Relaxed structures from a DFT study of a Ge vacancy near the interface of pseudomorphic Si0.75Ge0.25 on Si(001)

They can include metastable forms and reference structures, such as a clean host or a free molecule. Learned potentials proposed many of the starting structures, and made any amorphous part.

A periodic cell (Ge29Si210), relaxed in r2SCAN:
239
Lattice="12.174 0 0 0 12.174 0 0 0 32.9198" pbc="T T T"
Si 7.918 0.606 0.701
Si 11.554 1.871 0.699
Si 3.038 3.037 0.701
Si 6.69 4.28 0.695
Ge 10.341 5.476 0.727
Si 1.827 6.688 0.713
Si 5.474 7.924 0.711
Ge 9.122 9.139 0.721
Ge 0.626 10.319 0.696
Si 4.272 11.57 0.719
Ge 0.002 0.043 2.084
Si 3.663 1.23 2.075
Ge 7.312 2.443 2.108
Si 10.966 3.644 2.132
Si 2.402 4.846 2.057
Si 6.116 6.101 2.054
Si 9.741 7.312 2.129
Si 1.228 8.488 2.109
Si 4.861 9.74 2.087
Si 8.484 10.983 2.097
Si 1.853 0.649 3.443
Ge 4.259 5.465 3.415
Si 5.464 1.79 3.479
Si 9.162 3.033 3.513
Si 0.61 4.293 3.48
Si 7.905 6.711 3.457
Si 11.575 7.902 3.479
Si 3.042 9.14 3.462
Si 6.678 10.354 3.463
Ge 10.315 11.575 3.515
Si 3.638 7.29 4.793
Si 7.293 8.528 4.806
Si 10.976 9.706 4.845
Si 2.449 11.015 4.774
Si 9.717 1.235 4.928
Ge 1.209 2.45 4.888
Ge 4.87 3.621 4.896
Ge 8.535 4.893 4.889
Si 0.021 6.109 4.875
Si 6.074 12.156 4.853
Si 7.858 0.633 6.243
Si 1.873 6.72 6.221
Ge 5.449 7.915 6.201
Ge 9.136 9.085 6.223
Ge 0.657 10.357 6.21
Si 4.221 11.588 6.193
Si 11.545 1.811 6.297
Si 3.03 3.054 6.314
Si 6.695 4.278 6.292
Si 10.411 5.479 6.273
Si 3.624 1.191 7.628
Si 7.281 2.448 7.633
Si 2.459 4.918 7.636
Si 6.097 6.116 7.639
Si 9.856 7.299 7.638
Si 1.63 8.643 7.573
Ge 4.404 9.646 7.61
Ge 8.383 10.927 7.636
Si 10.976 3.648 7.653
Si 12.151 12.148 7.653
Si 1.872 0.403 9.017
Si 5.425 1.909 8.984
Si 9.123 3.033 8.998
Si 0.661 4.212 9.007
Si 4.222 5.671 9.022
Si 7.968 6.702 8.973
Ge 11.821 7.969 8.972
Si 6.432 10.293 8.97
Si 10.305 11.523 9.017
Si 1.29 2.333 10.345
Si 8.49 4.865 10.343
Ge 6.058 0.036 10.361
Si 9.72 1.192 10.354
Si 4.826 3.763 10.368
Si 0.084 6.061 10.379
Ge 3.519 7.653 10.404
Ge 7.263 8.528 10.37
Si 10.985 9.733 10.398
Si 2.496 10.643 10.39
Ge 11.594 1.771 11.726
Si 3.043 3.049 11.744
Si 6.678 4.279 11.737
Ge 10.339 5.522 11.707
Si 9.132 9.156 11.745
Si 7.928 0.612 11.759
Si 1.828 6.694 11.812
Si 5.456 7.894 11.802
Si 0.632 10.301 11.777
Ge 4.209 11.544 11.782
Si 3.603 1.238 13.143
Si 7.309 2.452 13.095
Ge 10.964 3.657 13.143
Si 2.454 4.859 13.145
Si 9.685 7.336 13.123
Si 8.536 10.966 13.134
Si 6.071 6.068 13.152
Si 1.204 8.501 13.171
Ge 4.91 9.718 13.227
Si 0.031 12.124 13.151
Si 1.828 0.574 14.52
Ge 5.48 1.819 14.512
Si 9.093 3.068 14.501
Si 0.642 4.258 14.508
Si 4.26 5.465 14.531
Si 7.894 6.701 14.511
Ge 11.519 7.936 14.532
Si 10.363 11.547 14.499
Si 3.018 9.101 14.557
Si 6.76 10.36 14.57
Ge 9.722 1.223 15.886
Ge 1.226 2.422 15.912
Si 4.873 3.667 15.916
Si 8.509 4.879 15.885
Ge 0.006 6.06 15.929
Si 3.655 7.287 15.908
Si 7.323 8.515 15.909
Si 10.933 9.773 15.93
Si 2.433 10.94 15.903
Si 6.095 12.156 15.924
Si 7.891 0.6 17.297
Si 11.553 1.827 17.303
Si 3.075 3.048 17.294
Si 6.7 4.266 17.268
Si 10.315 5.455 17.288
Si 1.856 6.695 17.301
Si 5.484 7.912 17.262
Si 9.128 9.127 17.289
Si 0.604 10.356 17.273
Si 4.257 11.553 17.267
Si 3.661 1.208 18.639
Si 7.303 2.44 18.641
Si 6.091 6.089 18.634
Si 9.741 7.298 18.643
Si 1.22 8.527 18.638
Si 4.869 9.732 18.634
Si 12.17 12.172 18.647
Si 10.943 3.647 18.657
Si 2.444 4.864 18.655
Si 8.512 10.95 18.651
Si 1.828 0.61 20
Si 5.481 1.824 20.005
Si 9.123 3.037 20.015
Si 0.607 4.26 20.005
Si 4.27 5.479 20.007
Si 7.913 6.696 20.003
Si 11.569 7.908 20
Si 3.044 9.132 20.001
Si 6.688 10.343 20.007
Si 10.344 11.559 20.006
Si 9.736 1.21 21.371
Si 1.217 2.433 21.364
Si 4.872 3.651 21.367
Si 8.519 4.87 21.368
Si 0.003 6.086 21.367
Si 3.654 7.306 21.364
Si 7.302 8.519 21.368
Si 10.956 9.733 21.364
Si 2.437 10.958 21.364
Si 6.087 12.172 21.367
Si 7.912 0.603 22.731
Si 11.565 1.824 22.726
Si 3.043 3.045 22.725
Si 6.696 4.259 22.73
Si 10.349 5.478 22.726
Si 1.828 6.697 22.727
Si 5.477 7.913 22.729
Si 9.13 9.128 22.727
Si 0.609 10.347 22.723
Si 4.26 11.567 22.727
Si 0 -0.001 24.088
Si 3.651 1.219 24.087
Si 7.305 2.432 24.089
Si 10.957 3.652 24.088
Si 2.435 4.871 24.088
Si 6.086 6.087 24.09
Si 9.74 7.302 24.088
Si 1.218 8.523 24.087
Si 4.87 9.741 24.088
Si 8.523 10.953 24.092
Si 1.825 0.611 25.449
Si 5.477 1.826 25.449
Si 9.131 3.042 25.449
Si 0.609 4.263 25.449
Si 4.26 5.479 25.449
Si 7.914 6.695 25.45
Si 11.565 7.914 25.449
Si 3.043 9.134 25.448
Si 6.695 10.347 25.451
Si 10.349 11.566 25.451
Si 6.084 0 26.811
Si 9.74 1.219 26.814
Si 1.218 2.438 26.811
Si 4.869 3.652 26.809
Si 8.52 4.867 26.81
Si 0 6.089 26.812
Si 3.652 7.307 26.808
Si 7.307 8.522 26.811
Si 10.957 9.739 26.812
Si 2.435 10.96 26.81
Si 7.91 0.61 28.171
Si 11.568 1.83 28.174
Si 3.045 3.047 28.173
Si 6.692 4.26 28.171
Si 10.345 5.477 28.17
Si 1.828 6.7 28.171
Si 5.479 7.913 28.167
Si 9.131 9.134 28.174
Si 0.61 10.35 28.171
Si 4.258 11.569 28.174
Si 0.003 0.002 29.531
Si 3.652 1.223 29.538
Si 7.298 2.434 29.533
Si 10.957 3.656 29.538
Si 2.438 4.875 29.532
Si 6.082 6.087 29.53
Si 9.735 7.302 29.529
Si 1.222 8.526 29.534
Si 4.873 9.739 29.528
Si 8.521 10.963 29.536
Si 1.825 0.612 30.897
Si 5.476 1.829 30.905
Si 9.125 3.043 30.89
Si 0.614 4.269 30.894
Si 4.259 5.484 30.9
Si 7.905 6.698 30.889
Si 11.563 7.91 30.883
Si 3.054 9.129 30.895
Si 6.693 10.353 30.894
Si 10.35 11.578 30.893
Si 8.499 4.865 32.242
Si 7.278 8.518 32.247
Si 10.953 9.739 32.226
Si 2.473 10.965 32.246
Si 6.091 0.002 32.266
Si 9.739 1.228 32.264
Si 1.215 2.44 32.256
Si 4.862 3.658 32.265
Si 0.015 6.099 32.253
Si 3.651 7.306 32.272

A periodic cell (Ge29Si210, charge +1, net moment 1 μB), relaxed in r2SCAN:
239
Lattice="12.174 0 0 0 12.174 0 0 0 32.9198" pbc="T T T"
Si 7.916 0.604 0.706
Si 11.556 1.874 0.704
Si 3.036 3.042 0.711
Si 6.679 4.284 0.703
Ge 10.333 5.486 0.735
Si 1.823 6.694 0.715
Si 5.469 7.931 0.712
Ge 9.118 9.142 0.726
Ge 0.624 10.319 0.696
Si 4.269 11.572 0.721
Ge 0.001 0.039 2.086
Si 3.657 1.228 2.08
Ge 7.302 2.441 2.108
Si 10.966 3.652 2.131
Si 2.4 4.857 2.064
Si 6.109 6.113 2.059
Si 9.733 7.323 2.145
Si 1.225 8.492 2.113
Si 4.855 9.743 2.092
Si 8.477 10.982 2.108
Ge 4.256 5.486 3.427
Si 1.85 0.639 3.451
Si 5.455 1.787 3.486
Si 9.158 3.036 3.497
Si 0.61 4.302 3.485
Si 7.89 6.722 3.472
Si 11.578 7.906 3.49
Si 3.037 9.145 3.47
Si 6.666 10.356 3.476
Ge 10.317 11.573 3.519
Si 3.626 7.31 4.82
Si 7.27 8.539 4.834
Si 2.446 11.007 4.795
Si 9.707 1.243 4.911
Ge 1.202 2.449 4.876
Ge 4.87 3.633 4.884
Ge 8.537 4.893 4.874
Si 0.022 6.118 4.889
Si 10.976 9.709 4.857
Si 6.061 12.154 4.872
Si 7.859 0.636 6.237
Ge 9.131 9.088 6.226
Ge 0.656 10.366 6.24
Si 4.205 11.586 6.228
Si 11.527 1.829 6.276
Si 3.026 3.065 6.284
Si 6.706 4.269 6.273
Si 10.403 5.481 6.266
Si 1.873 6.729 6.255
Ge 5.424 7.913 6.252
Si 12.125 0.009 7.636
Si 3.63 1.23 7.611
Si 7.289 2.448 7.627
Si 10.965 3.656 7.644
Si 2.454 4.901 7.628
Si 6.11 6.087 7.634
Si 9.826 7.29 7.63
Si 1.54 8.63 7.637
Ge 8.406 10.942 7.628
Ge 4.452 9.686 7.708
Si 1.823 0.558 8.971
Si 5.449 1.872 8.977
Si 9.125 3.032 8.995
Si 0.64 4.247 8.995
Si 4.27 5.522 8.997
Si 7.966 6.681 8.976
Ge 11.755 7.963 8.989
Si 6.494 10.294 8.992
Si 10.307 11.543 9.018
Si 8.495 4.853 10.347
Si 2.425 10.917 10.346
Ge 6.097 0.029 10.361
Si 9.723 1.204 10.357
Si 1.261 2.415 10.359
Si 4.86 3.684 10.379
Si 0.06 6.071 10.38
Ge 3.615 7.402 10.37
Ge 7.289 8.511 10.368
Si 10.964 9.748 10.393
Ge 11.59 1.782 11.73
Si 3.05 3.045 11.743
Si 6.692 4.264 11.743
Ge 10.334 5.514 11.716
Si 0.636 10.303 11.733
Si 7.946 0.616 11.77
Si 1.828 6.676 11.785
Si 5.481 7.872 11.784
Si 9.136 9.154 11.756
Ge 4.232 11.545 11.751
Si 3.603 1.234 13.137
Si 7.319 2.448 13.107
Si 2.46 4.857 13.142
Si 9.694 7.334 13.126
Si 1.236 8.509 13.13
Si 8.535 10.963 13.136
Si 0.035 12.127 13.136
Ge 10.962 3.658 13.157
Si 6.086 6.057 13.152
Ge 4.893 9.701 13.192
Si 1.833 0.56 14.511
Ge 5.484 1.812 14.508
Si 9.097 3.063 14.516
Si 0.65 4.252 14.507
Si 4.267 5.465 14.524
Si 7.905 6.697 14.515
Ge 11.546 7.937 14.507
Si 3.023 9.097 14.548
Si 6.747 10.351 14.548
Si 10.369 11.539 14.493
Ge 9.731 1.214 15.887
Ge 1.233 2.415 15.908
Si 4.873 3.664 15.911
Si 8.514 4.878 15.891
Ge 0.017 6.063 15.919
Si 3.659 7.285 15.902
Si 7.319 8.514 15.899
Si 10.946 9.765 15.918
Si 2.437 10.933 15.899
Si 6.093 12.145 15.915
Si 7.893 0.589 17.29
Si 11.56 1.82 17.301
Si 3.08 3.042 17.291
Si 6.702 4.261 17.265
Si 10.325 5.457 17.283
Si 1.863 6.692 17.298
Si 5.487 7.91 17.258
Si 9.133 9.124 17.274
Si 0.609 10.35 17.27
Si 4.259 11.548 17.265
Si 3.665 1.204 18.637
Si 7.305 2.433 18.635
Si 6.089 6.086 18.63
Si 9.742 7.298 18.636
Si 1.223 8.523 18.637
Si 4.871 9.728 18.632
Si 8.518 10.943 18.645
Si 0.002 12.166 18.647
Si 10.949 3.646 18.651
Si 2.446 4.861 18.652
Si 1.833 0.606 20
Si 5.484 1.82 20.003
Si 9.126 3.034 20.008
Si 0.61 4.257 20.003
Si 4.272 5.475 20.006
Si 7.914 6.693 19.998
Si 11.57 7.906 19.997
Si 3.047 9.129 20.001
Si 6.692 10.338 20.003
Si 10.347 11.556 20.003
Si 9.738 1.209 21.367
Si 1.219 2.431 21.363
Si 4.874 3.647 21.366
Si 8.52 4.867 21.363
Si 0.003 6.084 21.364
Si 3.654 7.302 21.364
Si 7.303 8.515 21.365
Si 10.957 9.731 21.363
Si 2.439 10.955 21.364
Si 6.09 12.168 21.365
Si 7.914 0.602 22.729
Si 11.566 1.822 22.725
Si 3.044 3.043 22.725
Si 6.698 4.258 22.729
Si 10.349 5.476 22.724
Si 1.828 6.695 22.726
Si 5.478 7.91 22.728
Si 9.131 9.125 22.726
Si 0.61 10.346 22.723
Si 4.263 11.565 22.727
Si 3.651 1.218 24.087
Si 7.305 2.431 24.089
Si 10.957 3.65 24.087
Si 2.435 4.869 24.088
Si 6.086 6.085 24.09
Si 9.74 7.301 24.088
Si 1.217 8.521 24.088
Si 4.87 9.739 24.088
Si 8.523 10.952 24.09
Si -0.001 12.171 24.088
Si 1.825 0.611 25.449
Si 5.477 1.826 25.449
Si 9.131 3.041 25.449
Si 0.608 4.262 25.449
Si 4.26 5.478 25.45
Si 7.914 6.694 25.45
Si 11.565 7.913 25.45
Si 3.043 9.133 25.449
Si 6.695 10.347 25.451
Si 10.348 11.565 25.452
Si 6.084 0 26.811
Si 9.739 1.218 26.815
Si 1.217 2.437 26.813
Si 4.867 3.652 26.81
Si 8.518 4.866 26.811
Si 12.172 6.088 26.813
Si 3.651 7.306 26.808
Si 7.306 8.522 26.811
Si 10.956 9.739 26.813
Si 2.434 10.96 26.811
Si 7.909 0.612 28.173
Si 11.566 1.831 28.176
Si 3.043 3.048 28.175
Si 6.691 4.261 28.174
Si 10.343 5.477 28.172
Si 1.826 6.701 28.172
Si 5.478 7.914 28.168
Si 9.129 9.134 28.176
Si 0.609 10.351 28.173
Si 4.258 11.57 28.175
Si 0.002 0.004 29.535
Si 3.651 1.224 29.54
Si 7.296 2.436 29.537
Si 10.954 3.656 29.542
Si 2.433 4.877 29.535
Si 6.078 6.088 29.532
Si 9.731 7.302 29.532
Si 1.219 8.527 29.535
Si 4.871 9.739 29.528
Si 8.52 10.964 29.538
Si 1.825 0.615 30.9
Si 5.475 1.831 30.909
Si 9.122 3.045 30.898
Si 0.609 4.272 30.9
Si 4.255 5.486 30.902
Si 7.901 6.699 30.893
Si 11.559 7.912 30.885
Si 3.052 9.131 30.895
Si 6.691 10.355 30.895
Si 10.349 11.581 30.896
Si 7.274 8.521 32.249
Si 10.949 9.741 32.229
Si 2.471 10.966 32.247
Si 6.088 0.002 32.269
Si 9.738 1.229 32.271
Si 1.214 2.444 32.261
Si 4.856 3.661 32.269
Si 8.492 4.868 32.25
Si 0.009 6.104 32.258
Si 3.646 7.309 32.273

A periodic cell (Ge29Si210, charge +2), relaxed in r2SCAN:
239
Lattice="12.174 0 0 0 12.174 0 0 0 32.9198" pbc="T T T"
Si 7.917 0.592 0.706
Si 11.561 1.861 0.706
Si 3.035 3.03 0.717
Si 6.676 4.274 0.706
Ge 10.334 5.477 0.732
Si 1.824 6.684 0.714
Si 5.469 7.921 0.711
Ge 9.119 9.132 0.724
Ge 0.625 10.308 0.693
Si 4.269 11.562 0.72
Ge 0.007 0.024 2.089
Si 3.655 1.212 2.086
Ge 7.301 2.426 2.108
Si 10.966 3.642 2.126
Si 2.402 4.849 2.066
Si 6.106 6.105 2.062
Si 9.735 7.315 2.141
Si 1.227 8.482 2.111
Si 4.854 9.734 2.091
Si 8.48 10.969 2.108
Ge 4.253 5.483 3.434
Si 1.852 0.618 3.464
Si 5.451 1.775 3.49
Si 9.159 3.025 3.49
Si 0.61 4.287 3.48
Si 7.892 6.713 3.469
Si 11.582 7.895 3.488
Si 3.037 9.133 3.47
Si 6.663 10.348 3.476
Ge 10.32 11.563 3.522
Si 3.619 7.307 4.83
Si 7.275 8.532 4.828
Si 2.452 10.979 4.816
Si 9.712 1.235 4.907
Ge 1.201 2.433 4.873
Ge 4.87 3.623 4.883
Ge 8.537 4.879 4.864
Si 0.012 6.099 4.882
Si 10.981 9.693 4.858
Si 6.067 12.141 4.878
Si 7.865 0.635 6.235
Ge 9.13 9.081 6.223
Si 4.207 11.58 6.247
Si 11.528 1.821 6.275
Si 3.026 3.048 6.276
Si 6.71 4.254 6.263
Si 10.396 5.466 6.261
Si 1.862 6.705 6.254
Ge 5.428 7.9 6.255
Ge 0.656 10.355 6.262
Si 12.138 0.01 7.644
Si 3.636 1.227 7.62
Si 7.295 2.445 7.625
Si 10.961 3.645 7.643
Si 2.439 4.874 7.62
Si 6.113 6.068 7.622
Si 9.786 7.267 7.618
Ge 8.456 10.955 7.617
Si 1.406 8.548 7.651
Ge 4.611 9.708 7.73
Si 1.831 0.564 8.977
Si 5.456 1.88 8.975
Si 9.124 3.032 8.997
Si 0.63 4.239 8.996
Si 4.266 5.501 8.964
Si 7.945 6.674 8.979
Ge 11.67 7.935 9.007
Si 6.58 10.331 9.014
Si 10.326 11.553 9.026
Si 8.492 4.852 10.348
Ge 3.628 7.36 10.348
Si 2.442 10.898 10.319
Ge 6.109 0.049 10.377
Si 9.727 1.21 10.362
Si 1.257 2.414 10.361
Si 4.861 3.683 10.386
Si 0.034 6.056 10.38
Ge 7.318 8.519 10.373
Si 10.961 9.753 10.402
Ge 11.589 1.789 11.735
Si 3.045 3.055 11.739
Si 6.689 4.273 11.742
Ge 10.321 5.511 11.73
Si 0.646 10.312 11.721
Ge 4.229 11.559 11.742
Si 7.952 0.634 11.782
Si 1.803 6.709 11.76
Si 5.481 7.915 11.761
Si 9.145 9.164 11.775
Si 3.601 1.242 13.134
Si 7.32 2.461 13.116
Si 2.467 4.879 13.122
Si 6.073 6.072 13.133
Si 9.698 7.34 13.133
Si 1.233 8.527 13.13
Si 8.534 10.975 13.144
Si 0.037 12.131 13.131
Ge 10.958 3.66 13.164
Ge 4.887 9.722 13.192
Si 1.831 0.571 14.506
Ge 5.48 1.823 14.506
Si 9.095 3.075 14.524
Si 0.65 4.277 14.495
Si 4.263 5.487 14.516
Si 7.894 6.717 14.505
Ge 11.546 7.947 14.512
Si 3.021 9.11 14.547
Si 10.371 11.549 14.493
Si 6.744 10.364 14.551
Ge 9.731 1.222 15.889
Ge 1.237 2.432 15.897
Si 4.87 3.678 15.904
Si 8.505 4.893 15.887
Ge 0.018 6.074 15.922
Si 3.657 7.299 15.903
Si 7.315 8.525 15.9
Si 10.946 9.777 15.919
Si 2.435 10.945 15.9
Si 6.089 12.157 15.917
Si 7.891 0.598 17.29
Si 11.562 1.837 17.295
Si 3.079 3.056 17.287
Si 6.698 4.273 17.262
Si 10.319 5.471 17.279
Si 1.862 6.703 17.3
Si 5.484 7.92 17.259
Si 9.131 9.134 17.273
Si 0.609 10.361 17.27
Si 4.256 11.559 17.265
Si 0.003 0.006 18.642
Si 3.663 1.215 18.635
Si 7.302 2.443 18.632
Si 10.945 3.658 18.647
Si 6.086 6.095 18.631
Si 9.74 7.309 18.637
Si 1.221 8.534 18.638
Si 4.869 9.738 18.633
Si 8.516 10.952 18.645
Si 2.444 4.871 18.653
Si 1.832 0.616 19.999
Si 5.483 1.829 20.002
Si 9.124 3.042 20.006
Si 0.607 4.266 20.001
Si 4.27 5.482 20.007
Si 7.912 6.7 19.997
Si 11.569 7.914 19.997
Si 3.046 9.137 20.002
Si 6.691 10.346 20.003
Si 10.347 11.567 19.999
Si 6.088 0.001 21.364
Si 9.736 1.216 21.365
Si 1.216 2.439 21.362
Si 4.873 3.654 21.366
Si 8.519 4.874 21.363
Si 0.001 6.092 21.364
Si 3.652 7.309 21.364
Si 7.301 8.521 21.365
Si 10.957 9.74 21.36
Si 2.438 10.963 21.363
Si 7.913 0.606 22.728
Si 11.565 1.827 22.724
Si 3.043 3.048 22.724
Si 6.697 4.262 22.729
Si 10.348 5.48 22.723
Si 1.827 6.699 22.726
Si 5.477 7.914 22.728
Si 9.131 9.131 22.724
Si 0.609 10.351 22.723
Si 4.262 11.57 22.726
Si 12.172 0.001 24.087
Si 3.65 1.221 24.087
Si 7.304 2.434 24.088
Si 10.956 3.654 24.086
Si 2.433 4.872 24.087
Si 6.086 6.088 24.09
Si 9.739 7.305 24.087
Si 1.216 8.525 24.087
Si 4.869 9.742 24.087
Si 8.521 10.955 24.089
Si 1.824 0.611 25.448
Si 5.477 1.827 25.448
Si 9.13 3.042 25.449
Si 0.608 4.262 25.449
Si 4.26 5.479 25.449
Si 7.914 6.695 25.449
Si 11.564 7.914 25.449
Si 3.043 9.133 25.448
Si 6.695 10.347 25.45
Si 10.347 11.565 25.451
Si 6.083 0 26.81
Si 9.738 1.218 26.814
Si 1.216 2.437 26.812
Si 4.867 3.652 26.81
Si 8.518 4.866 26.811
Si 12.171 6.087 26.812
Si 3.649 7.306 26.808
Si 7.305 8.521 26.811
Si 10.955 9.739 26.813
Si 2.433 10.96 26.81
Si 7.909 0.608 28.172
Si 11.566 1.828 28.175
Si 3.044 3.045 28.174
Si 6.691 4.257 28.173
Si 10.343 5.473 28.172
Si 1.825 6.697 28.171
Si 5.478 7.909 28.167
Si 9.129 9.131 28.175
Si 0.609 10.348 28.172
Si 4.258 11.566 28.174
Si 0.002 0.001 29.533
Si 3.652 1.22 29.539
Si 7.297 2.431 29.538
Si 10.953 3.652 29.542
Si 2.432 4.872 29.534
Si 6.076 6.082 29.532
Si 9.729 7.297 29.531
Si 1.218 8.523 29.534
Si 4.871 9.735 29.527
Si 8.52 10.96 29.537
Si 1.826 0.609 30.899
Si 5.476 1.824 30.91
Si 9.123 3.038 30.899
Si 0.61 4.264 30.9
Si 4.254 5.478 30.903
Si 7.9 6.691 30.893
Si 11.559 7.905 30.883
Si 3.052 9.123 30.893
Si 6.691 10.348 30.893
Si 10.35 11.574 30.895
Si 7.273 8.513 32.248
Si 10.949 9.733 32.227
Si 2.471 10.959 32.245
Si 9.74 1.22 32.272
Si 1.216 2.436 32.262
Si 4.854 3.651 32.271
Si 8.49 4.859 32.252
Si 0.01 6.097 32.256
Si 3.646 7.302 32.271
Si 6.088 12.167 32.269

A periodic cell (Ge29Si210), relaxed in r2SCAN:
239
Lattice="12.174 0 0 0 12.174 0 0 0 32.9198" pbc="T T T"
Si 7.932 0.587 0.736
Si 11.565 1.859 0.727
Si 3.038 3.036 0.749
Si 6.68 4.292 0.724
Si 1.825 6.692 0.735
Si 5.47 7.933 0.73
Ge 9.123 9.138 0.747
Ge 0.629 10.309 0.714
Si 4.273 11.564 0.742
Ge 10.326 5.496 0.763
Ge 0.014 0.021 2.116
Si 3.657 1.209 2.114
Ge 7.311 2.44 2.111
Si 10.968 3.648 2.136
Si 2.41 4.865 2.096
Si 6.106 6.122 2.087
Si 1.232 8.486 2.141
Si 4.858 9.74 2.122
Si 9.725 7.333 2.188
Si 8.5 10.964 2.153
Si 1.86 0.59 3.501
Si 5.467 1.796 3.492
Si 9.163 3.033 3.501
Si 0.608 4.287 3.495
Ge 4.253 5.524 3.474
Si 7.867 6.745 3.518
Si 11.587 7.899 3.524
Si 3.04 9.14 3.506
Si 6.67 10.355 3.506
Ge 10.355 11.54 3.575
Si 6.089 0.004 4.878
Si 9.73 1.244 4.914
Ge 1.205 2.427 4.874
Ge 4.874 3.643 4.883
Ge 8.524 4.885 4.875
Si 0.008 6.088 4.905
Si 3.611 7.338 4.902
Si 7.221 8.553 4.911
Si 11.044 9.678 4.947
Si 2.471 10.966 4.883
Si 7.889 0.659 6.238
Ge 9.133 9.085 6.243
Si 11.546 1.804 6.285
Si 3.028 3.057 6.26
Si 6.693 4.288 6.28
Si 10.38 5.455 6.27
Si 1.838 6.682 6.29
Si 4.26 11.627 6.253
Ge 5.348 8.006 6.397
Ge 0.75 10.264 6.407
Si 3.655 1.27 7.599
Si 7.296 2.465 7.627
Si 10.961 3.632 7.646
Si 2.433 4.843 7.617
Si 9.74 7.244 7.631
Ge 8.507 10.986 7.625
Si 0.017 0.002 7.661
Si 6.052 6.089 7.65
Si 1.461 8.385 7.875
Ge 4.563 9.925 7.917
Si 1.869 0.616 8.975
Si 5.47 1.877 8.98
Si 9.123 3.032 9.002
Si 0.616 4.242 9.002
Si 4.227 5.459 8.993
Si 7.902 6.664 8.983
Ge 11.595 7.878 9.023
Si 6.652 10.39 9.012
Si 10.37 11.56 9.027
Ge 3.387 7.418 10.101
Si 2.625 10.864 10.084
Si 8.464 4.844 10.35
Ge 6.156 0.072 10.393
Si 9.746 1.211 10.362
Si 1.266 2.431 10.356
Si 4.85 3.661 10.381
Si 12.161 6.026 10.409
Ge 7.279 8.527 10.357
Si 10.977 9.74 10.392
Si 5.334 7.919 11.612
Si 0.765 10.285 11.582
Ge 11.608 1.781 11.73
Si 3.043 3.05 11.748
Si 6.664 4.268 11.741
Ge 10.285 5.48 11.742
Si 1.802 6.656 11.739
Ge 4.233 11.58 11.704
Si 7.979 0.653 11.795
Si 9.134 9.158 11.754
Si 6.01 6.118 13.05
Si 0.09 12.075 13.049
Si 3.607 1.23 13.113
Si 7.321 2.471 13.12
Si 2.446 4.865 13.117
Si 9.682 7.336 13.119
Si 1.249 8.515 13.061
Ge 4.868 9.708 13.12
Si 8.539 10.968 13.13
Ge 10.951 3.637 13.168
Si 10.406 11.53 14.443
Si 1.832 0.556 14.479
Ge 5.474 1.818 14.494
Si 9.091 3.069 14.53
Si 0.644 4.26 14.492
Si 4.254 5.484 14.49
Si 7.849 6.72 14.455
Ge 11.557 7.954 14.463
Si 3.017 9.103 14.508
Si 6.725 10.347 14.506
Ge 9.744 1.197 15.859
Ge 1.229 2.411 15.878
Si 4.867 3.679 15.882
Si 8.485 4.906 15.858
Ge 0.016 6.08 15.892
Si 3.651 7.297 15.876
Si 7.302 8.522 15.871
Si 10.952 9.767 15.891
Si 2.434 10.932 15.873
Si 6.083 12.14 15.887
Si 6.691 4.271 17.246
Si 10.309 5.48 17.248
Si 5.476 7.916 17.24
Si 9.127 9.129 17.242
Si 4.252 11.549 17.245
Si 7.894 0.578 17.258
Si 11.559 1.825 17.282
Si 3.073 3.049 17.265
Si 1.858 6.702 17.279
Si 0.609 10.354 17.251
Si 3.663 1.21 18.616
Si 7.305 2.432 18.603
Si 10.938 3.659 18.619
Si 2.44 4.866 18.632
Si 6.082 6.092 18.616
Si 9.736 7.309 18.617
Si 1.22 8.53 18.624
Si 4.866 9.733 18.619
Si 8.515 10.942 18.626
Si 0.001 12.171 18.63
Si 1.831 0.612 19.985
Si 5.485 1.822 19.982
Si 9.121 3.039 19.985
Si 0.6 4.265 19.981
Si 4.264 5.479 19.993
Si 7.909 6.699 19.984
Si 11.565 7.913 19.983
Si 3.043 9.134 19.992
Si 6.689 10.34 19.99
Si 10.344 11.559 19.987
Si 1.213 2.438 21.347
Si 8.517 4.869 21.348
Si 9.735 1.214 21.351
Si 4.873 3.649 21.351
Si 12.172 6.089 21.351
Si 3.65 7.305 21.356
Si 7.3 8.518 21.358
Si 10.955 9.736 21.354
Si 2.437 10.961 21.355
Si 6.089 12.172 21.352
Si 7.913 0.606 22.72
Si 11.563 1.825 22.714
Si 3.041 3.046 22.713
Si 6.695 4.26 22.719
Si 10.345 5.477 22.714
Si 1.824 6.697 22.719
Si 5.475 7.912 22.723
Si 9.129 9.129 22.72
Si 0.608 10.35 22.717
Si 4.262 11.569 22.72
Si 12.172 0.002 24.084
Si 3.65 1.222 24.082
Si 7.304 2.433 24.084
Si 10.955 3.652 24.082
Si 2.434 4.87 24.082
Si 6.085 6.085 24.086
Si 9.738 7.302 24.084
Si 1.216 8.524 24.084
Si 4.869 9.742 24.085
Si 8.522 10.956 24.087
Si 1.824 0.613 25.449
Si 5.476 1.828 25.448
Si 9.13 3.042 25.449
Si 0.608 4.262 25.449
Si 4.259 5.478 25.449
Si 7.913 6.694 25.45
Si 11.563 7.913 25.449
Si 3.042 9.134 25.448
Si 6.694 10.349 25.451
Si 10.347 11.567 25.451
Si 6.085 0.002 26.815
Si 9.739 1.22 26.819
Si 1.218 2.438 26.818
Si 4.867 3.653 26.816
Si 8.519 4.866 26.816
Si 12.172 6.087 26.816
Si 3.65 7.306 26.811
Si 7.306 8.521 26.814
Si 10.957 9.741 26.815
Si 2.435 10.962 26.814
Si 7.909 0.612 28.181
Si 11.567 1.831 28.185
Si 3.045 3.047 28.186
Si 6.692 4.259 28.183
Si 10.344 5.474 28.18
Si 1.826 6.699 28.178
Si 5.478 7.911 28.174
Si 9.13 9.134 28.18
Si 0.611 10.351 28.178
Si 4.259 11.57 28.182
Si 0.007 0.004 29.545
Si 2.431 4.876 29.549
Si 6.077 6.086 29.544
Si 9.732 7.302 29.539
Si 1.22 8.526 29.543
Si 4.874 9.738 29.537
Si 8.523 10.963 29.546
Si 3.657 1.222 29.555
Si 7.3 2.435 29.553
Si 10.955 3.655 29.557
Si 1.83 0.614 30.917
Si 5.481 1.827 30.932
Si 9.124 3.043 30.919
Si 0.608 4.27 30.921
Si 4.254 5.481 30.92
Si 7.902 6.7 30.904
Si 11.561 7.91 30.896
Si 3.054 9.128 30.905
Si 6.694 10.352 30.907
Si 10.353 11.576 30.907
Si 10.953 9.736 32.244
Si 9.745 1.219 32.289
Si 1.221 2.442 32.285
Si 4.856 3.656 32.294
Si 8.493 4.873 32.268
Si 0.006 6.107 32.28
Si 3.648 7.308 32.289
Si 7.278 8.52 32.267
Si 2.475 10.962 32.263
Si 6.099 12.167 32.293
